Relaxed structures: amorphous SiO2/HfO2 with an oxide layer of 75% Ac and 25% Ta

Each slab has the added oxide between SiO2 below and HfO2 above. Learned potentials melted, quenched and relaxed it. DFT then relaxed only its middle, for up to 12 steps.

A slab (Ac6Hf24O110Si24Ta2), relaxed in r2SCAN:
166
Lattice="10.5 0 0 0 10.5 0 0 0 30" pbc="T T F"
O 2.996 5.014 5.082
O 5.246 6.572 5.423
O 5.366 3.873 5.483
Si 4.455 5.193 5.785
O 0.257 4.085 6.047
O 7.318 8.254 6.018
Si 1.819 4.564 6.15
O 7.016 1.911 6.222
O 10.146 8.079 6.372
Si 5.887 7.631 6.508
O 3.101 0.407 6.604
Si 5.922 2.995 6.743
O 2.465 3.141 6.671
O 1.563 6.036 6.813
O 4.772 8.794 6.761
Si 8.675 8.676 6.856
O 8.685 10.321 6.904
O 2.119 8.527 7.19
Si 8.118 1.306 7.256
Si 0.922 7.451 7.252
Si 3.418 9.474 7.337
Si 3.167 1.871 7.351
O 9.255 2.443 7.367
O 4.248 5.209 7.443
O 4.739 2.2 7.5
Si 10.026 3.853 7.5
O 6.521 4.073 7.834
O 9.201 5.213 7.901
O 6.17 6.789 7.881
O 8.483 7.932 8.281
Si 5.619 5.339 8.354
O 7.323 1.287 8.671
O 0.644 3.569 8.654
O 0.328 7.123 8.746
O 2.486 1.594 8.807
Si 9.276 6.598 8.8
O 3.622 9.763 8.939
Si 2.798 0.359 9.806
O 5.28 5.045 9.851
Si 7.664 0.785 10.205
Si 0.568 3.619 10.317
O 8.715 6.484 10.303
O 1.364 10.286 10.298
O 9.253 0.436 10.387
O 6.837 9.909 10.514
O 5.674 7.46 10.815
O 9.647 4.249 10.915
O 1.891 4.427 10.87
O 3.77 0.825 11.003
O 0.643 2.172 10.992
Si 0.21 0.605 11.128
Si 5.527 5.903 11.153
O 7.224 1.947 11.265
Si 8.655 5.42 11.514
Si 6.345 8.766 11.559
O 6.962 5.306 11.774
O 4.135 5.647 11.978
Si 2.643 4.936 12.214
O 5.065 9.382 12.39
Si 4.3 0.344 12.459
O 7.434 8.212 12.56
O 0.244 0.141 12.652
Si 6.901 1.922 12.89
O 5.319 1.486 13.006
O 9.171 5.861 12.99
O 1.685 5.958 13.023
O 2.917 3.701 13.307
O 3.06 10.483 13.397
O 7.895 0.863 13.586
O 7.29 3.27 13.745
Ac 9.133 9.293 13.922
Hf 0.108 5.412 14.428
Ac 6.759 5.727 14.415
Ac 3.117 8.067 14.377
O 9.95 3.573 14.58
O 4.355 5.522 14.648
Si 3.323 4.327 14.795
Ac 1.674 1.3 14.921
O 0.603 7.585 14.927
O 9.814 0.779 15.29
Ta 8.566 2.194 15.301
O 7.512 8.203 15.397
O 1.899 4.883 15.47
O 3.585 3.164 15.9
O 6.905 1.701 15.977
O 2.967 10.032 15.963
O 5.012 7.858 16.053
O 9.626 6.02 16.2
O 7.04 4.773 16.519
Si 6.474 8.408 16.59
O 2.449 7.688 16.85
Ta 0.605 7.399 16.889
O 9.1 2.626 17.069
O 5.898 9.8 17.23
O 1.248 2.374 17.262
O 0.153 9.171 17.298
Hf 2.289 4.009 17.448
Hf 3.9 9.144 17.473
Hf 8.12 5.705 17.734
O 7.142 7.519 17.82
Ac 5.674 1.857 17.905
O 1.227 5.693 17.853
O 3.762 0.322 18.686
Hf 10.277 2.321 18.682
O 3.873 3.947 18.661
O 9.945 7.241 18.74
O 9.122 0.611 18.869
O 9.315 4.268 18.925
O 4.287 7.797 19.015
Hf 10.427 9.546 19.296
O 1.35 3.726 19.518
O 7.089 5.432 19.505
O 1.032 0.808 19.657
Hf 0.236 5.605 19.697
O 6.949 2.439 19.986
O 1.716 8.899 19.976
O 6.57 10.101 19.986
Ac 6.55 7.768 20.31
Hf 2.873 0.442 20.438
Hf 3.141 4.189 20.515
Hf 7.995 0.697 20.571
Hf 8.029 4.038 20.592
Hf 3.092 7.583 20.569
O 1.866 5.95 20.709
O 3.717 2.271 20.974
O 9.375 2.44 20.953
O 9.252 9.463 20.953
O 9.338 5.665 21.121
O 4.33 5.842 21.067
O 4.037 9.344 21.148
O 2.82 0.605 22.705
O 8.071 0.605 22.694
O 2.821 4.083 22.703
O 8.072 4.082 22.696
O 2.834 7.593 22.7
O 8.085 7.593 22.691
O 0.101 0.595 22.901
O 5.349 0.595 22.9
O 0.101 4.088 22.901
O 5.35 4.088 22.9
O 0.112 7.592 22.891
O 5.36 7.593 22.888
Hf 4.233 2.342 23.191
Hf 9.485 2.341 23.184
Hf 4.245 5.841 23.182
Hf 9.497 5.84 23.178
Hf 4.244 9.343 23.184
Hf 9.497 9.342 23.176
Hf 1.575 0.593 24.292
Hf 6.828 0.594 24.283
Hf 1.576 4.088 24.291
Hf 6.828 4.088 24.284
Hf 1.583 7.59 24.285
Hf 6.834 7.591 24.276
O 8.129 5.84 24.646
O 8.13 9.345 24.645
O 0.427 2.341 24.714
O 2.871 2.344 24.673
O 5.68 2.343 24.713
O 8.121 2.343 24.663
O 0.438 5.844 24.709
O 2.879 5.841 24.655
O 5.689 5.846 24.704
O 0.437 9.338 24.707
O 2.879 9.344 24.656
O 5.691 9.339 24.706

A slab (Ac6Hf24O110Si24Ta2), relaxed in r2SCAN:
166
Lattice="10.5 0 0 0 10.5 0 0 0 30" pbc="T T F"
O 10.183 8.895 5.21
O 0.717 1.18 5.433
O 9.416 6.224 5.481
O 10.373 3.712 5.559
O 7.665 4.291 5.831
O 4.187 0.811 5.928
Si 0.645 10.102 5.905
O 5.076 3.48 5.973
Si 9.2 7.764 5.976
O 7.568 8.087 6.03
O 2.51 2.918 6.11
Si 9.216 4.729 6.135
O 2.205 9.547 6.061
Si 0.905 2.618 6.236
O 4.89 8.663 6.383
Si 3.995 2.358 6.502
O 5.842 6.102 6.54
Si 6.223 4.49 6.579
Si 3.746 9.859 6.601
Si 6.169 7.696 6.839
O 10.27 10.38 7.238
O 9.73 7.758 7.511
O 9.373 4.705 7.765
O 0.59 2.769 7.856
O 4.166 2.169 8.122
O 6.368 3.982 8.106
O 3.679 10.112 8.222
Si 9.988 9.17 8.252
O 6.127 0.39 8.403
O 6.428 7.874 8.462
Si 10.389 3.931 8.777
Si 4.596 0.791 8.884
O 0.977 9.071 8.872
O 8.571 9.499 8.929
O 1.12 4.908 9.199
Si 7.417 0.075 9.403
O 8.279 1.432 9.598
Si 5.882 4.454 9.55
O 4.44 5.216 9.58
Si 6.646 7.216 9.926
O 6.932 5.611 9.982
O 9.826 3.319 10.14
O 0.312 0.779 10.296
O 2.538 6.79 10.406
Si 0.848 9.744 10.431
O 4.382 1.073 10.46
Si 1.264 5.769 10.542
Si 9.53 1.769 10.583
O 5.87 3.295 10.694
Si 4.048 6.314 10.731
O 10.337 6.509 10.664
O 5.226 7.458 10.757
O 7.901 7.722 10.778
O 6.775 10.07 10.759
O 10.122 9.013 11.274
O 2.152 9.531 11.34
Si 9.39 7.585 11.372
Si 4.814 2.27 11.474
O 1.561 4.862 11.867
O 3.494 3.056 11.967
O 9.09 1.832 12.113
O 4.06 5.601 12.195
Si 2.952 4.44 12.631
O 5.67 1.736 12.724
O 9.142 7.107 12.87
Ac 6.095 9.657 12.871
Si 2.29 9.448 12.992
Ac 7.65 3.045 13.351
O 3.837 9.532 13.359
O 1.301 0.116 13.615
O 1.556 8.158 13.746
O 2.805 4.433 14.214
O 7.742 0.584 14.325
Si 8.532 7.023 14.357
O 7.041 7.651 14.448
O 8.601 5.419 14.747
Hf 0.223 9.517 14.848
O 9.538 7.909 15.268
Ac 2.125 6.246 15.657
O 6.571 2.511 15.79
O 9.052 2.926 15.776
O 9.77 0.318 16.094
Ta 7.98 1.137 16.052
O 1.459 9.218 16.334
O 3.804 8.016 16.411
Ta 8.903 4.616 16.595
Ac 4.448 2.696 16.793
Ac 6.238 7.926 16.828
O 0.077 5.384 16.916
O 3.736 0.168 16.995
O 3.663 5.011 17.031
Si 2.958 9.262 16.973
O 6.968 10.394 17.007
O 7.32 5.593 17.081
Ac 0.193 0.028 18.462
O 8.9 4.027 18.484
O 2.497 9.135 18.57
O 8.608 1.418 18.656
O 8.614 9.155 18.737
O 5.456 4.051 18.794
O 1.928 6.593 18.809
O 2.25 1.415 18.894
O 5.407 1.416 18.895
O 1.91 4.084 18.886
O 5.505 6.638 18.873
O 5.45 9.299 18.887
Hf 3.65 5.266 19.073
O 8.957 6.478 19.077
Hf 0.255 5.342 19.174
Hf 7.163 5.314 19.208
Hf 7.155 10.497 19.224
Hf 3.815 0.114 19.327
O 0.276 8.966 20.315
Hf 8.944 2.592 20.354
Hf 1.901 2.702 20.41
Hf 1.998 7.906 20.402
Hf 8.95 7.981 20.408
Hf 5.462 2.751 20.459
O 0.058 3.846 20.525
Hf 5.433 7.949 20.488
O 3.705 3.829 20.585
O 7.275 3.822 20.583
O 0.147 1.354 20.765
O 3.71 6.554 20.808
O 3.686 9.125 20.761
O 7.172 9.091 20.763
O 3.773 1.339 20.944
O 7.202 1.292 20.871
O 0.324 6.512 20.878
O 7.132 6.546 20.873
O 5.455 2.448 22.542
O 1.956 2.45 22.541
O 8.962 2.453 22.543
O 1.954 7.7 22.54
O 5.459 7.697 22.538
O 8.966 7.702 22.541
O 1.953 5.173 22.738
O 5.455 5.17 22.735
O 8.956 5.173 22.735
O 1.957 10.423 22.741
O 5.456 10.42 22.735
O 8.958 10.423 22.74
Hf 0.207 1.038 23.028
Hf 3.705 1.036 23.026
Hf 7.205 1.035 23.027
Hf 0.205 6.29 23.024
Hf 3.703 6.285 23.02
Hf 7.205 6.285 23.022
Hf 1.952 3.7 24.127
Hf 5.453 3.699 24.126
Hf 8.956 3.702 24.127
Hf 1.956 8.949 24.127
Hf 5.456 8.947 24.125
Hf 8.959 8.951 24.129
O 0.206 2.408 24.5
O 3.704 2.403 24.5
O 7.202 2.404 24.498
O 3.704 4.845 24.548
O 7.204 4.846 24.549
O 0.206 7.656 24.5
O 3.707 7.652 24.493
O 7.207 7.653 24.494
O 0.202 4.85 24.553
O 0.208 10.099 24.557
O 3.708 10.093 24.552
O 7.204 10.095 24.552

A slab (Ac6Hf24O110Si24Ta2), relaxed in r2SCAN:
166
Lattice="10.5 0 0 0 10.5 0 0 0 30" pbc="T T F"
O 1.71 0.561 5.302
O 2.025 3.406 5.429
O 8.828 3.955 5.74
O 2.77 6.049 5.691
O 9.518 6.581 5.681
O 4.935 7.755 5.805
O 2.35 8.626 5.809
O 10.242 9.147 5.775
Si 1.447 2 6.022
O 10.325 1.927 6.145
Si 1.227 9.735 6.145
O 7.623 1.511 6.25
Si 3.375 7.465 6.26
Si 2.111 4.739 6.405
O 7.717 8.217 6.356
Si 8.882 2.516 6.517
Si 9.522 5.212 6.524
Si 9.323 7.994 6.464
Si 6.15 8.318 6.776
O 0.576 4.932 6.904
O 5.924 9.937 6.868
Si 6.875 0.625 7.416
O 2.175 1.933 7.48
O 3.033 4.495 7.701
O 1.116 10.161 7.734
O 8.635 5.38 7.892
O 3.365 7.484 7.885
O 9.944 7.774 7.97
O 8.842 2.826 8.115
O 5.944 7.46 8.156
O 8.086 10.448 8.261
O 5.98 1.523 8.409
Si 1.67 0.915 8.632
Si 8.258 4.146 8.867
Si 4.543 7.228 8.975
O 6.67 3.954 9.09
O 0.104 1.168 9.209
Si 3.225 4.535 9.28
Si 9.262 0.241 9.514
Si 5.679 2.713 9.462
O 4.153 3.241 9.531
Si 9.739 7.712 9.574
O 4.155 5.83 9.693
O 2.592 0.826 9.929
O 9.37 4.38 10.047
O 1.749 4.52 9.973
O 9.935 9.257 9.987
O 4.615 8.414 10.084
O 0.331 6.671 10.312
O 8.361 7.157 10.257
Si 0.286 5.004 10.559
O 8.468 0.749 10.777
O 5.961 2.248 10.973
Si 2.192 1.106 11.527
Si 5.259 8.89 11.483
O 0.967 2.151 11.682
O 6.84 8.611 11.694
Si 8.003 7.472 11.826
O 5.108 10.454 11.765
Si 5.034 1.548 12.092
O 3.484 1.977 12.082
O 0.227 4.615 12.132
O 1.955 10.205 12.251
O 7.455 6.184 12.627
O 4.492 8.019 12.581
O 9.19 8.116 12.68
Si 0.19 3.076 12.788
Ac 1.115 8.139 12.89
Ac 8.037 0.395 13.068
O 2.853 6.075 13.19
O 9.326 2.377 13.283
O 5.727 1.958 13.487
Si 4.164 6.853 13.638
O 5.317 5.722 13.975
O 1.017 3.168 14.172
Si 6.924 6.107 14.183
O 9.934 9.886 14.714
O 6.036 10.195 14.66
Ac 3.114 3.98 14.754
O 6.871 7.631 14.799
O 3.465 1.539 14.882
O 3.908 7.755 15.003
O 1.087 7.131 15.142
O 7.815 5.275 15.228
Ta 5.178 1.402 15.375
Ac 10.254 1.669 15.774
Ac 9.348 7.945 15.822
O 7.939 1.856 15.908
Hf 5.581 8.786 15.934
O 5.274 3.101 16.213
O 3.646 5.504 16.579
Hf 2.493 7.236 16.585
O 4.708 0.069 16.75
O 1.402 3.827 16.853
O 7.249 8.974 17.101
Ac 7.455 3.751 17.203
O 0.985 8.588 17.335
O 4.057 8.316 17.446
O 9.762 2.662 18.151
O 9.809 5.511 18.382
O 5.891 5.825 18.383
O 2.159 6.117 18.441
Hf 4.048 4.894 18.459
O 2.306 0.646 18.555
Ta 0.685 4.095 18.566
O 9.457 0.028 18.703
O 6.037 0.627 18.717
Hf 4.207 9.97 18.674
Hf 7.482 9.682 18.933
Hf 0.87 9.624 18.987
O 5.056 3.298 19.23
O 2.485 3.64 19.192
O 8.031 7.839 19.545
O 5.656 8.759 19.617
O 2.724 8.849 19.694
O 7.735 2.85 19.855
Hf 9.374 1.711 20.009
Hf 6.143 6.829 20.035
Hf 9.438 6.5 20.115
O 0.338 8.019 20.077
Hf 2.276 1.822 20.2
Hf 6.012 1.915 20.209
Hf 2.209 7.012 20.23
O 0.493 2.939 20.35
O 4.128 5.995 20.391
O 4.119 0.765 20.569
O 0.728 0.435 20.671
O 7.723 0.365 20.696
O 0.738 5.562 20.666
O 7.674 5.613 20.701
O 2.419 1.618 22.295
O 5.919 1.626 22.3
O 9.413 1.622 22.289
O 2.427 6.867 22.29
O 5.934 6.874 22.294
O 9.418 6.868 22.285
O 2.424 4.339 22.491
O 5.923 4.346 22.497
O 9.423 4.34 22.486
O 2.426 9.591 22.482
O 5.924 9.595 22.489
O 9.42 9.595 22.479
Hf 0.672 0.207 22.768
Hf 4.174 0.21 22.78
Hf 7.672 0.214 22.774
Hf 0.673 5.453 22.772
Hf 4.174 5.458 22.779
Hf 7.676 5.461 22.776
Hf 2.42 2.869 23.882
Hf 5.921 2.876 23.886
Hf 9.419 2.87 23.878
Hf 2.425 8.121 23.873
Hf 5.929 8.123 23.878
Hf 9.424 8.122 23.868
O 0.664 1.573 24.243
O 0.673 6.825 24.238
O 4.179 6.826 24.249
O 4.167 1.576 24.256
O 7.672 1.58 24.252
O 0.671 4.016 24.306
O 4.168 4.019 24.311
O 7.673 4.024 24.307
O 7.683 6.83 24.251
O 0.675 9.267 24.293
O 4.174 9.267 24.302
O 7.677 9.273 24.3

A slab (Ac6Hf24O110Si24Ta2), relaxed in r2SCAN:
166
Lattice="10.5 0 0 0 10.5 0 0 0 30" pbc="T T F"
O 8.546 9.016 5.274
O 9.991 1.163 5.471
O 8.214 6.169 5.504
O 1.482 3.083 5.899
O 9.409 3.753 5.917
Si 7.879 7.685 6.037
Si 9.007 10.452 6.026
O 6.736 4.058 6.1
O 7.59 0.715 6.242
O 2.165 5.665 6.183
O 6.249 7.796 6.193
Si 10.462 2.546 6.26
Si 8.198 4.75 6.347
O 4.088 3.887 6.52
O 3.49 7.952 6.486
Si 2.477 4.132 6.667
O 5.176 10.099 6.709
Si 4.969 8.501 6.931
Si 5.566 3.624 7.148
Si 2.273 7.023 7.081
O 0.841 7.789 7.13
Si 6.334 0.602 7.261
O 9.816 9.944 7.351
O 5.664 2.043 7.461
O 8.616 7.689 7.475
O 10.492 2.224 7.843
Si 10.016 8.405 7.851
O 8.33 4.993 7.963
O 2.137 4.033 8.252
O 5.89 4.426 8.547
O 4.992 8.235 8.52
O 6.987 0.029 8.626
O 2.608 6.528 8.606
Si 7.31 4.896 9.227
Si 0.087 1.764 9.39
Si 2.186 5.176 9.384
O 10.092 8.31 9.423
O 1.269 0.647 9.642
O 9.14 1.135 9.68
Si 7.748 0.435 9.985
Si 4.31 8.241 9.995
O 2.737 8.827 9.978
O 7.73 3.547 10.067
O 0.753 5.437 10.085
O 7.407 6.084 10.329
O 0.272 2.938 10.491
O 3.217 4.675 10.496
O 4.599 6.782 10.649
Si 1.807 10.003 10.673
O 6.781 1.367 10.922
Si 9.611 8.702 10.905
O 8.254 9.666 10.915
O 5 9.374 10.97
O 5.538 4.025 11.25
Si 0.24 4.401 11.249
Si 6.829 3.01 11.309
Si 4.461 5.282 11.333
O 0.487 9.395 11.419
O 9.272 4.847 11.739
O 9.223 7.397 11.723
O 2.809 0.151 11.807
Si 8.234 6.1 11.802
Si 4.198 9.905 12.298
O 1.21 4.388 12.512
O 7.241 2.937 12.851
O 4.256 5.467 12.905
O 7.362 6.083 13.144
O 5.03 0.296 13.338
O 3.885 8.637 13.285
Ac 7.744 0.55 13.522
O 0.048 0.684 13.512
O 9.151 9.062 13.898
Ac 1.583 2.498 13.975
Ac 2.315 6.519 14.016
O 1.292 8.686 14.111
Si 0.102 9.719 14.204
O 6.577 9.05 14.496
Ac 5.837 4.389 14.563
O 3.87 2.88 14.849
Ta 4.771 9.324 14.953
O 1.136 4.607 15.263
Ac 8.186 7.436 15.465
O 8.486 1.253 15.718
O 3.911 5.553 15.68
O 3.484 8.127 15.791
O 4.154 0.252 15.893
O 8.868 4.992 15.908
O 0.045 10.06 15.862
O 1.674 1.974 16.441
Hf 3.777 2.091 16.614
Ta 0.021 5.029 16.638
Si 9.232 0.228 16.66
O 6.326 5.84 16.741
O 0.237 6.864 16.778
O 5.724 8.543 16.807
Hf 4.505 6.862 16.994
O 5.705 2.448 17.112
O 8.378 9.393 17.064
Ac 1.39 8.965 17.639
O 10.023 0.771 18.014
O 3.014 3.322 18.243
O 0.216 3.862 18.176
O 2.989 7.244 18.292
O 2.634 0.512 18.437
Hf 1.276 2.126 18.481
O 8.104 7.29 18.459
Hf 6.817 9.005 18.515
O 8.085 3.855 18.551
Hf 6.955 5.561 18.657
O 7.4 0.476 18.781
Hf 6.612 2.378 18.861
O 5.526 6.979 19.082
O 5.58 4.247 19.316
O 5.037 9.417 19.503
O 10.292 9.111 19.682
Hf 9.113 0.406 19.975
O 5.031 1.889 19.998
Hf 3.799 3.74 20.04
O 10.367 5.742 19.987
Hf 3.748 0.324 20.088
O 10.403 2.083 20.09
Hf 9.433 3.941 20.08
Hf 9.305 7.395 20.126
Hf 3.853 7.474 20.071
O 2.518 2.136 20.532
O 3.07 5.601 20.513
O 7.838 9.066 20.494
O 7.931 2.193 20.578
O 7.879 5.623 20.555
O 2.662 9.081 20.557
O 3.839 0.361 22.186
O 9.091 0.364 22.195
O 3.838 3.865 22.188
O 9.088 3.867 22.195
O 3.84 7.364 22.186
O 9.091 7.363 22.194
O 1.312 0.369 22.386
O 6.564 0.371 22.386
O 1.31 3.868 22.383
O 6.563 3.87 22.386
O 1.313 7.367 22.385
O 6.564 7.37 22.388
Hf 2.426 2.119 22.671
Hf 7.678 2.119 22.678
Hf 2.427 5.618 22.671
Hf 7.678 5.619 22.68
Hf 2.428 9.118 22.672
Hf 7.679 9.119 22.679
Hf 5.091 0.367 23.771
Hf 10.343 0.368 23.778
Hf 5.091 3.868 23.772
Hf 10.343 3.868 23.777
Hf 5.091 7.368 23.773
Hf 10.343 7.367 23.777
O 3.796 2.116 24.142
O 3.798 5.62 24.143
O 3.798 9.116 24.144
O 0.989 2.119 24.199
O 6.237 2.119 24.199
O 9.048 2.119 24.151
O 0.991 5.617 24.198
O 6.238 5.618 24.2
O 9.048 5.62 24.153
O 0.99 9.119 24.198
O 6.238 9.12 24.199
O 9.049 9.115 24.152

A slab (Ac6Hf24O110Si24Ta2), relaxed in r2SCAN:
166
Lattice="10.5 0 0 0 10.5 0 0 0 30" pbc="T T F"
O 1.194 2.421 5.182
O 9.444 0.815 5.542
O 3.773 2.955 5.607
O 1.853 4.984 5.565
O 1.628 7.661 5.66
O 5.391 8.342 5.816
O 7.312 9.922 5.841
Si 2.246 3.444 5.9
O 3.962 6.274 5.886
O 5.031 0.62 5.956
Si 0.433 1.247 6.004
O 1.341 10.381 5.961
O 9.752 8.802 6.131
Si 2.404 6.354 6.255
O 6.418 5.698 6.387
Si 0.856 8.887 6.398
Si 5.823 9.786 6.43
Si 8.786 10.09 6.394
Si 4.861 2.137 6.514
O 6.269 3.005 6.526
Si 5.295 6.881 6.53
Si 6.443 4.4 7.379
O 0.125 1.775 7.507
O 2.088 3.343 7.499
O 2.34 6.485 7.884
O 1.108 8.76 7.996
O 8.699 10.322 8.009
O 4.353 1.982 8.066
O 5.27 7.155 8.132
O 5.719 9.681 8.058
O 5.158 4.375 8.375
O 7.704 4.504 8.41
Si 0.986 2.712 8.487
Si 1.553 7.498 8.898
Si 5.941 8.342 8.987
O 0.121 3.906 9.135
Si 4.682 3.041 9.223
O 7.521 8.343 9.354
Si 8.391 9.747 9.481
O 0.417 6.617 9.556
O 1.441 1.707 9.655
O 2.49 8.156 10.027
O 7.475 0.406 10.125
O 5.902 2.443 10.075
Si 7.76 4.438 10.063
Si 0.09 5.17 10.195
O 3.485 3.032 10.292
O 5.058 8.667 10.286
O 9.011 5.326 10.467
O 9.648 9.558 10.48
O 3.352 0.216 10.605
Si 3.575 9.122 10.726
Si 2.609 1.703 10.775
O 8.153 2.971 10.829
Si 7.059 1.723 10.897
O 6.486 5.059 10.881
O 0.814 4.954 11.609
Si 9.627 9.667 12.135
O 2.131 1.878 12.267
O 3.493 8.595 12.271
O 6.747 1.268 12.425
Si 6.583 5.634 12.429
O 5.9 7.118 12.47
O 8.013 9.39 12.529
O 10.026 0.602 12.761
O 10.42 8.436 12.813
O 8.128 5.709 12.867
Ac 9.682 3.64 13.087
Si 4.802 8.094 13.215
Si 6.928 10.374 13.29
Ac 1.839 6.697 13.443
O 5.549 9.527 13.394
O 5.903 4.677 13.558
Ac 1.649 0.636 14.181
O 4.069 7.321 14.363
Ac 8.551 7.516 14.458
O 10.338 5.81 14.649
O 7.444 0.048 14.78
O 7.852 3.299 14.754
O 2.533 4.638 14.767
Si 6.717 4.449 15.019
O 1.588 8.668 15.042
O 3.426 1.896 15.2
O 0.119 2.461 15.181
O 7.365 5.792 15.635
Ta 3.585 3.579 15.804
O 5.456 3.924 15.972
Ac 8.78 1.319 16.185
O 9.676 9.044 16.372
Ac 0.022 4.67 16.701
Ta 0.943 8.662 16.756
O 1.452 6.836 17.274
O 1.783 10.241 17.283
O 2.601 3.664 17.439
O 8.45 3.334 17.476
O 9.155 5.583 18.876
O 8.71 1.177 18.997
O 3.426 1.427 19.095
O 6.227 1.424 19.093
O 0.875 1.541 19.118
Hf 7.524 3.097 19.133
O 3.309 8.517 19.063
O 0.791 8.57 19.06
O 1.218 4.94 19.226
O 6.476 4.958 19.182
Hf 2.047 6.889 19.244
O 6.18 8.474 19.161
O 8.645 8.517 19.161
Hf 2.193 3.067 19.348
Hf 2.227 10.287 19.345
Hf 7.612 6.768 19.512
Hf 7.464 10.166 19.599
O 3.779 6.403 20.256
O 8.981 3.314 20.521
O 3.775 3.426 20.531
Hf 4.756 8.414 20.538
Hf 4.844 1.475 20.589
Hf 10.046 1.481 20.619
Hf 10.154 5.045 20.591
Hf 5.122 4.932 20.692
Hf 10.031 8.529 20.683
O 3.729 10.2 20.834
O 0.971 6.829 21.021
O 8.888 10.235 21.045
O 0.946 10.252 21.043
O 0.949 3.201 21.107
O 6.236 3.155 21.111
O 6.207 6.744 21.116
O 8.897 6.748 21.06
O 6.181 10.245 21.124
O 5.05 1.487 22.761
O 10.3 1.488 22.759
O 5.048 4.99 22.76
O 10.298 4.99 22.758
O 5.048 8.487 22.758
O 10.299 8.49 22.758
O 2.328 1.481 22.956
O 7.577 1.482 22.956
O 2.327 4.98 22.955
O 7.577 4.98 22.957
O 2.327 8.481 22.955
O 7.577 8.481 22.955
Hf 1.214 3.231 23.243
Hf 6.464 3.232 23.245
Hf 1.215 6.731 23.241
Hf 6.464 6.731 23.244
Hf 1.214 10.231 23.244
Hf 6.464 10.231 23.243
Hf 3.8 1.48 24.345
Hf 9.051 1.482 24.345
Hf 3.799 4.98 24.345
Hf 9.051 4.981 24.343
Hf 3.8 8.479 24.343
Hf 9.05 8.481 24.344
O 5.095 3.235 24.716
O 10.346 3.236 24.714
O 5.095 6.736 24.717
O 10.346 6.736 24.714
O 5.096 10.233 24.716
O 10.346 10.236 24.717
O 2.654 3.23 24.77
O 7.905 3.231 24.772
O 2.655 6.73 24.768
O 7.905 6.731 24.769
O 2.655 10.23 24.77
O 7.905 10.231 24.768
